Relaxed structures from a DFT study of Pt on Si's site at the Lomer edge dislocation in Si (Fd-3m)

They can include metastable forms and reference structures, such as a clean host or a free molecule. Learned potentials proposed many of the starting structures, and made any amorphous part.

The defect in the dipole's cell (PtSi559, charge -1, net moment 1 μB), relaxed in r2SCAN:
560
Lattice="19.118 -19.3038 -1.9265 19.1181 19.3038 1.9234 0 0 15.3992" pbc="T T T"
Si 19.196 -17.247 -0.001
Si 21.213 -15.864 -0.002
Si 17.387 -15.839 -0.002
Si 15.895 -11.674 -0.001
Si 19.628 -11.734 -0.002
Si 23.468 -11.729 -0.003
Si 12.128 -11.551 -0.001
Si 25.449 -10.366 -0.002
Si 10.191 -10.293 0
Si 14.052 -10.285 -0.001
Si 17.784 -10.311 -0.001
Si 21.552 -10.34 -0.003
Si 8.272 -6.475 0
Si 12.118 -6.467 0
Si 15.837 -6.289 -0.001
Si 19.541 -6.179 -0.003
Si 23.405 -6.161 -0.004
Si 27.363 -6.046 -0.003
Si 31.276 -6.035 -0.002
Si 10.193 -5.239 0
Si 6.489 -5.025 0
Si 13.901 -5.015 0
Si 17.593 -4.792 -0.002
Si 21.407 -4.795 -0.003
Si 25.315 -4.757 -0.004
Si 33.338 -4.739 -0.002
Si 29.32 -4.574 -0.002
Si 9.002 -1.245 0
Si 11.384 -1.242 0.001
Si 5.409 -0.766 0.001
Si 22.772 -0.766 -0.003
Si 1.539 -0.709 0
Si 14.971 -0.748 -0.002
Si 35.904 -0.665 -0.003
Si 26.696 -0.562 -0.002
Si 18.886 -0.546 -0.003
Si 31.963 -0.543 -0.002
Si 20.208 2.031 1.814
Si 18.847 -18.591 1.924
Si 17.577 -14.482 1.923
Si 21.392 -14.493 1.923
Si 19.529 -13.102 1.923
Si 23.393 -13.132 1.923
Si 15.825 -12.987 1.925
Si 10.194 -9.012 1.924
Si 14.056 -8.998 1.923
Si 17.787 -8.973 1.923
Si 21.554 -8.948 1.922
Si 25.451 -8.932 1.922
Si 29.314 -8.93 1.925
Si 8.258 -7.752 1.926
Si 12.126 -7.743 1.924
Si 15.9 -7.607 1.922
Si 19.632 -7.551 1.92
Si 23.474 -7.563 1.921
Si 27.383 -7.487 1.925
Si 10.196 -3.993 1.926
Si 6.583 -3.724 1.926
Si 13.815 -3.71 1.923
Si 17.423 -3.4 1.897
Si 21.246 -3.413 1.915
Si 25.208 -3.384 1.938
Si 33.466 -3.341 1.923
Si 29.323 -3.115 1.926
Si 8.506 -2.479 1.925
Si 11.885 -2.477 1.926
Si 4.986 -2.1 1.926
Si 15.408 -2.079 1.919
Si 23.14 -2.062 1.919
Si 19.25 -1.978 1.898
Si 35.57 -2.02 1.923
Si 27.08 -1.908 1.924
Si 31.571 -1.895 1.923
Si 7.934 1.897 1.925
Si 12.434 1.901 1.926
Si 3.935 2.023 1.925
Si 16.418 2.045 1.927
Si 24.094 2.063 1.899
Si 34.519 2.103 1.922
Si 27.618 2.472 1.917
Si 31.002 2.484 1.925
Si 10.185 3.114 1.925
Si 6.04 3.344 1.924
Si 14.32 3.355 1.929
Si 22.079 3.392 1.883
Si 18.256 3.464 1.93
Si 25.682 3.7 1.917
Si 32.923 3.728 1.924
Si 29.305 3.991 1.921
Si 8.254 7.486 1.924
Si 12.124 7.486 1.926
Si 16.024 7.578 1.928
Si 19.872 7.558 1.923
Si 23.605 7.612 1.923
Si 27.377 7.742 1.922
Si 10.193 8.928 1.925
Si 14.049 8.941 1.927
Si 17.949 8.955 1.925
Si 21.718 8.978 1.924
Si 25.45 9.001 1.925
Si 23.68 12.99 1.924
Si 16.111 13.137 1.925
Si 19.975 13.106 1.925
Si 18.112 14.496 1.925
Si 21.927 14.485 1.924
Si 19.196 -17.247 3.849
Si 21.213 -15.864 3.848
Si 17.387 -15.839 3.848
Si 15.894 -11.672 3.849
Si 19.627 -11.734 3.848
Si 23.468 -11.729 3.847
Si 12.126 -11.551 3.848
Si 25.449 -10.366 3.848
Si 14.051 -10.285 3.848
Si 17.784 -10.31 3.848
Si 21.551 -10.34 3.847
Si 12.119 -6.467 3.849
Si 15.844 -6.28 3.838
Si 19.539 -6.179 3.842
Si 23.403 -6.16 3.846
Si 13.902 -5.014 3.847
Si 17.602 -4.778 3.829
Si 21.403 -4.792 3.839
Si 33.338 -4.74 3.849
Si 9.002 -1.244 3.849
Si 14.976 -0.754 3.848
Si 18.847 -0.691 3.846
Si 22.719 -0.676 3.811
Si 35.902 -0.665 3.847
Si 26.664 -0.549 3.842
Si 31.96 -0.542 3.847
Si 7.543 0.545 3.85
Si 12.838 0.55 3.849
Si 16.78 0.682 3.845
Si 20.653 0.726 3.784
Si 24.525 0.757 3.841
Si 34.095 0.769 3.847
Si 28.118 1.244 3.845
Si 30.501 1.247 3.847
Si 6.166 4.743 3.849
Si 21.894 4.775 3.826
Si 25.599 5.008 3.84
Si 33.015 5.029 3.849
Si 29.308 5.239 3.846
Si 8.228 6.038 3.85
Si 19.964 6.186 3.845
Si 23.656 6.275 3.832
Si 27.38 6.464 3.846
Si 31.229 6.476 3.847
Si 21.721 10.314 3.849
Si 25.453 10.287 3.849
Si 19.877 11.738 3.85
Si 23.61 11.676 3.849
Si 22.117 15.841 3.85
Si 18.292 15.867 3.85
Si 20.309 17.25 3.849
Si 8.271 -6.479 3.853
Si 27.364 -6.049 3.857
Si 31.276 -6.035 3.85
Si 10.193 -5.241 3.851
Si 6.49 -5.027 3.85
Si 25.315 -4.761 3.859
Si 29.319 -4.575 3.851
Si 11.384 -1.243 3.851
Si 5.409 -0.766 3.85
Si 1.538 -0.709 3.85
Si 3.602 0.669 3.85
Si 10.187 4.575 3.85
Si 14.203 4.748 3.854
Si 18.087 4.819 3.857
Si 12.147 6.04 3.853
Si 16.093 6.178 3.854
Si 17.953 10.345 3.851
Si 14.053 10.372 3.852
Si 16.036 11.734 3.85
Si 12.13 11.823 3.851
Si 18.847 -18.591 5.774
Si 17.577 -14.481 5.773
Si 21.392 -14.492 5.773
Si 19.529 -13.101 5.773
Si 23.394 -13.132 5.772
Si 15.824 -12.986 5.774
Si 10.193 -9.013 5.774
Si 14.058 -8.994 5.769
Si 17.787 -8.97 5.771
Si 21.552 -8.947 5.771
Si 25.449 -8.932 5.772
Si 29.314 -8.931 5.777
Si 8.252 -7.76 5.775
Si 12.125 -7.743 5.773
Si 15.903 -7.6 5.766
Si 23.472 -7.563 5.771
Si 19.631 -7.547 5.769
Si 27.383 -7.489 5.779
Si 10.194 -3.992 5.775
Si 6.583 -3.723 5.775
Si 13.81 -3.714 5.774
Si 17.398 -3.444 5.768
Si 21.219 -3.43 5.768
Si 25.162 -3.343 5.767
Si 33.462 -3.34 5.773
Si 29.311 -3.11 5.772
Si 8.505 -2.478 5.774
Si 11.883 -2.477 5.775
Si 4.985 -2.1 5.775
Si 15.406 -2.088 5.771
Si 19.207 -2.036 5.771
Si 23.054 -2.008 5.759
Si 35.568 -2.019 5.772
Si 27.055 -1.893 5.771
Si 31.566 -1.893 5.772
Si 7.936 1.896 5.775
Si 12.445 1.897 5.775
Si 3.935 2.023 5.775
Si 16.444 2.025 5.774
Si 20.293 2.046 5.757
Si 24.096 2.088 5.767
Si 34.518 2.103 5.772
Si 27.62 2.478 5.771
Si 30.998 2.48 5.772
Si 10.19 3.112 5.775
Si 6.041 3.344 5.774
Si 14.339 3.347 5.776
Si 18.284 3.442 5.774
Si 22.104 3.447 5.769
Si 25.691 3.714 5.771
Si 32.92 3.726 5.773
Si 29.308 3.995 5.772
Si 8.255 7.486 5.775
Si 12.125 7.486 5.777
Si 16.027 7.575 5.778
Si 19.873 7.554 5.773
Si 23.598 7.596 5.763
Si 27.375 7.74 5.771
Si 10.193 8.927 5.777
Si 14.051 8.939 5.777
Si 17.951 8.952 5.775
Si 21.719 8.974 5.772
Si 25.443 8.991 5.768
Si 29.307 9.01 5.772
Si 23.68 12.989 5.774
Si 16.111 13.136 5.775
Si 19.976 13.105 5.775
Si 18.113 14.496 5.775
Si 21.928 14.484 5.775
Si 19.196 -17.247 7.698
Si 21.213 -15.864 7.698
Si 17.387 -15.839 7.698
Si 15.895 -11.67 7.698
Si 19.626 -11.732 7.698
Si 23.467 -11.729 7.697
Si 12.13 -11.546 7.699
Si 25.447 -10.367 7.697
Si 10.19 -10.293 7.7
Si 14.055 -10.277 7.699
Si 17.783 -10.307 7.698
Si 21.55 -10.339 7.696
Si 8.27 -6.479 7.697
Si 12.117 -6.468 7.699
Si 15.833 -6.296 7.698
Si 19.535 -6.183 7.697
Si 23.398 -6.161 7.696
Si 27.35 -6.033 7.697
Si 31.273 -6.033 7.697
Si 10.191 -5.241 7.698
Si 6.489 -5.026 7.699
Si 13.9 -5.016 7.699
Si 17.586 -4.801 7.697
Si 21.402 -4.798 7.696
Si 25.29 -4.734 7.696
Si 33.336 -4.739 7.698
Si 29.313 -4.57 7.697
Si 9.002 -1.244 7.699
Si 11.385 -1.243 7.7
Si 5.409 -0.766 7.7
Si 14.977 -0.759 7.698
Si 1.538 -0.709 7.7
Si 18.845 -0.701 7.697
Si 22.717 -0.669 7.697
Si 35.902 -0.665 7.697
Si 26.659 -0.544 7.697
Si 31.959 -0.542 7.697
Si 7.543 0.544 7.699
Si 12.842 0.547 7.7
Si 3.602 0.668 7.7
Si 16.786 0.673 7.7
Si 20.661 0.706 7.7
Si 24.525 0.764 7.699
Si 34.094 0.769 7.697
Si 28.117 1.246 7.697
Si 30.5 1.247 7.698
Si 10.19 4.573 7.7
Si 6.167 4.742 7.699
Si 14.211 4.742 7.7
Si 18.101 4.807 7.701
Si 21.916 4.802 7.7
Si 25.602 5.015 7.698
Si 33.015 5.029 7.698
Si 29.312 5.241 7.698
Si 8.229 6.037 7.699
Si 12.153 6.035 7.7
Si 16.103 6.169 7.701
Si 19.97 6.188 7.7
Si 23.67 6.296 7.699
Si 27.385 6.467 7.698
Si 31.232 6.479 7.698
Si 17.953 10.343 7.701
Si 21.722 10.309 7.699
Si 25.445 10.273 7.699
Si 14.054 10.373 7.7
Si 16.037 11.733 7.7
Si 19.878 11.734 7.699
Si 23.61 11.673 7.699
Si 12.13 11.822 7.701
Si 22.116 15.842 7.699
Si 18.29 15.868 7.699
Si 20.308 17.25 7.699
Si 18.848 -18.592 9.623
Si 17.577 -14.481 9.623
Si 21.392 -14.492 9.622
Si 19.529 -13.101 9.622
Si 23.393 -13.132 9.622
Si 15.825 -12.985 9.622
Si 10.195 -9.011 9.625
Si 14.059 -8.993 9.628
Si 17.787 -8.971 9.625
Si 21.553 -8.947 9.622
Si 25.449 -8.932 9.621
Si 29.314 -8.932 9.617
Si 8.259 -7.751 9.624
Si 12.127 -7.742 9.625
Si 15.904 -7.6 9.631
Si 23.471 -7.562 9.622
Si 19.631 -7.548 9.624
Si 27.383 -7.49 9.615
Si 10.193 -3.994 9.624
Si 6.583 -3.724 9.624
Si 13.81 -3.714 9.625
Si 17.398 -3.444 9.626
Si 21.22 -3.43 9.624
Si 25.162 -3.343 9.625
Si 33.462 -3.34 9.623
Si 29.312 -3.11 9.622
Si 8.504 -2.478 9.624
Si 11.882 -2.478 9.625
Si 4.985 -2.1 9.625
Si 15.405 -2.088 9.625
Si 19.207 -2.037 9.624
Si 23.053 -2.007 9.635
Si 35.568 -2.02 9.622
Si 27.055 -1.893 9.623
Si 31.566 -1.893 9.622
Si 7.936 1.896 9.624
Si 12.446 1.897 9.624
Si 3.935 2.023 9.624
Si 16.444 2.026 9.624
Si 20.297 2.045 9.643
Si 24.096 2.088 9.63
Si 34.518 2.103 9.622
Si 27.62 2.478 9.623
Si 30.998 2.48 9.623
Si 10.19 3.112 9.624
Si 6.041 3.344 9.624
Si 14.339 3.347 9.626
Si 18.285 3.44 9.628
Si 22.106 3.448 9.632
Si 25.692 3.714 9.625
Si 32.92 3.726 9.622
Si 29.308 3.994 9.623
Si 8.255 7.485 9.623
Si 12.127 7.483 9.623
Si 16.026 7.575 9.622
Si 19.874 7.553 9.627
Si 23.598 7.596 9.636
Si 27.376 7.741 9.625
Si 10.196 8.922 9.623
Si 14.051 8.938 9.623
Si 17.951 8.951 9.626
Si 21.72 8.974 9.626
Si 25.443 8.991 9.63
Si 23.679 12.989 9.623
Si 16.109 13.137 9.624
Si 19.975 13.105 9.623
Si 18.112 14.496 9.624
Si 21.927 14.484 9.623
Si 19.196 -17.247 11.548
Si 21.213 -15.864 11.547
Si 17.387 -15.839 11.547
Si 15.895 -11.673 11.548
Si 19.628 -11.734 11.548
Si 23.468 -11.729 11.546
Si 12.128 -11.551 11.549
Si 25.449 -10.366 11.546
Si 10.191 -10.293 11.549
Si 14.052 -10.284 11.549
Si 17.784 -10.31 11.549
Si 21.551 -10.34 11.547
Si 23.403 -6.16 11.547
Si 27.365 -6.049 11.536
Si 31.276 -6.036 11.545
Si 10.194 -5.239 11.55
Si 6.49 -5.026 11.549
Si 25.315 -4.762 11.533
Si 33.338 -4.739 11.547
Si 29.319 -4.576 11.544
Si 9.002 -1.245 11.549
Si 11.384 -1.243 11.55
Si 5.409 -0.766 11.55
Si 14.975 -0.755 11.548
Si 1.539 -0.709 11.549
Si 18.845 -0.692 11.547
Si 35.902 -0.665 11.547
Si 31.96 -0.542 11.547
Si 7.543 0.544 11.549
Si 3.602 0.668 11.549
Si 34.095 0.769 11.546
Si 28.118 1.244 11.548
Si 30.501 1.246 11.548
Si 10.187 4.574 11.549
Si 6.166 4.743 11.549
Si 14.203 4.747 11.547
Si 18.086 4.819 11.543
Si 33.016 5.03 11.546
Si 29.309 5.24 11.549
Si 8.228 6.037 11.549
Si 12.148 6.039 11.548
Si 16.092 6.178 11.547
Si 31.23 6.478 11.546
Si 17.953 10.345 11.549
Si 21.721 10.314 11.549
Si 25.453 10.287 11.548
Si 14.053 10.372 11.547
Si 16.036 11.734 11.549
Si 19.877 11.738 11.549
Si 23.611 11.676 11.548
Si 12.13 11.822 11.547
Si 22.116 15.841 11.548
Si 18.291 15.868 11.549
Si 20.308 17.25 11.548
Si 8.273 -6.476 11.55
Si 12.12 -6.466 11.55
Si 15.844 -6.28 11.559
Si 19.539 -6.179 11.551
Si 13.903 -5.014 11.551
Si 17.602 -4.779 11.564
Si 21.403 -4.792 11.554
Si 22.719 -0.676 11.583
Si 26.664 -0.549 11.553
Si 12.838 0.549 11.55
Si 16.779 0.683 11.554
Si 20.651 0.724 11.616
Si 24.525 0.758 11.557
Si 21.894 4.773 11.576
Si 25.599 5.009 11.555
Si 19.964 6.185 11.556
Si 23.656 6.274 11.566
Si 27.381 6.465 11.55
Si 18.848 -18.592 13.473
Si 17.577 -14.482 13.473
Si 21.392 -14.493 13.472
Si 19.529 -13.102 13.472
Si 23.393 -13.132 13.472
Si 15.825 -12.987 13.473
Si 10.194 -9.011 13.474
Si 14.056 -8.998 13.474
Si 17.787 -8.973 13.474
Si 21.554 -8.948 13.471
Si 25.451 -8.932 13.471
Si 29.313 -8.93 13.471
Si 8.258 -7.752 13.475
Si 12.126 -7.743 13.474
Si 15.9 -7.607 13.476
Si 19.632 -7.55 13.473
Si 23.474 -7.563 13.471
Si 27.383 -7.488 13.469
Si 10.197 -3.992 13.475
Si 6.583 -3.723 13.474
Si 13.815 -3.71 13.476
Si 17.423 -3.402 13.496
Si 21.245 -3.412 13.478
Si 25.208 -3.383 13.454
Si 33.465 -3.341 13.472
Si 29.323 -3.116 13.468
Si 8.506 -2.479 13.474
Si 11.886 -2.475 13.475
Si 4.986 -2.1 13.475
Si 15.408 -2.08 13.478
Si 23.14 -2.063 13.475
Si 19.247 -1.977 13.497
Si 35.57 -2.02 13.472
Si 27.079 -1.908 13.47
Si 31.571 -1.895 13.472
Si 7.934 1.896 13.474
Si 12.433 1.9 13.473
Si 3.935 2.023 13.474
Si 16.417 2.045 13.471
Si 24.095 2.063 13.5
Si 34.519 2.103 13.471
Si 27.619 2.473 13.476
Si 31.002 2.484 13.47
Si 10.184 3.113 13.474
Si 6.04 3.344 13.474
Si 14.32 3.355 13.472
Si 22.079 3.39 13.521
Si 18.255 3.463 13.47
Si 25.682 3.7 13.478
Si 32.923 3.728 13.47
Si 29.306 3.991 13.473
Si 8.254 7.486 13.473
Si 12.124 7.486 13.473
Si 16.024 7.578 13.472
Si 19.871 7.558 13.477
Si 23.606 7.612 13.474
Si 27.377 7.743 13.474
Si 10.193 8.927 13.472
Si 14.049 8.941 13.473
Si 17.949 8.955 13.475
Si 21.718 8.978 13.474
Si 25.45 9.001 13.472
Si 23.68 12.99 13.473
Si 16.11 13.137 13.474
Si 19.975 13.106 13.474
Si 18.112 14.496 13.474
Si 21.927 14.485 13.474
Si 20.204 2.03 13.582
Si 7.543 0.544 15.399
Si 12.833 0.554 15.4
Si 3.602 0.668 15.4
Si 16.764 0.705 15.398
Pt 20.823 0.665 15.399
Si 24.552 0.7 15.399
Si 34.096 0.768 15.396
Si 28.136 1.236 15.396
Si 30.513 1.252 15.397
Si 10.186 4.575 15.399
Si 6.166 4.743 15.398
Si 14.202 4.749 15.4
Si 18.079 4.825 15.399
Si 21.919 4.807 15.4
Si 25.603 5.012 15.397
Si 33.016 5.028 15.397
Si 29.311 5.24 15.397
Si 8.227 6.038 15.399
Si 12.146 6.041 15.399
Si 16.09 6.184 15.4
Si 19.964 6.188 15.399
Si 23.673 6.298 15.398
Si 27.384 6.465 15.398
Si 31.232 6.476 15.397
Si 17.951 10.346 15.4
Si 21.721 10.315 15.398
Si 25.452 10.286 15.398
Si 14.053 10.372 15.399
Si 16.035 11.734 15.399
Si 19.877 11.738 15.399
Si 23.61 11.677 15.398
Si 12.13 11.822 15.398
Si 22.117 15.842 15.399
Si 18.292 15.868 15.399
Si 20.309 17.25 15.398
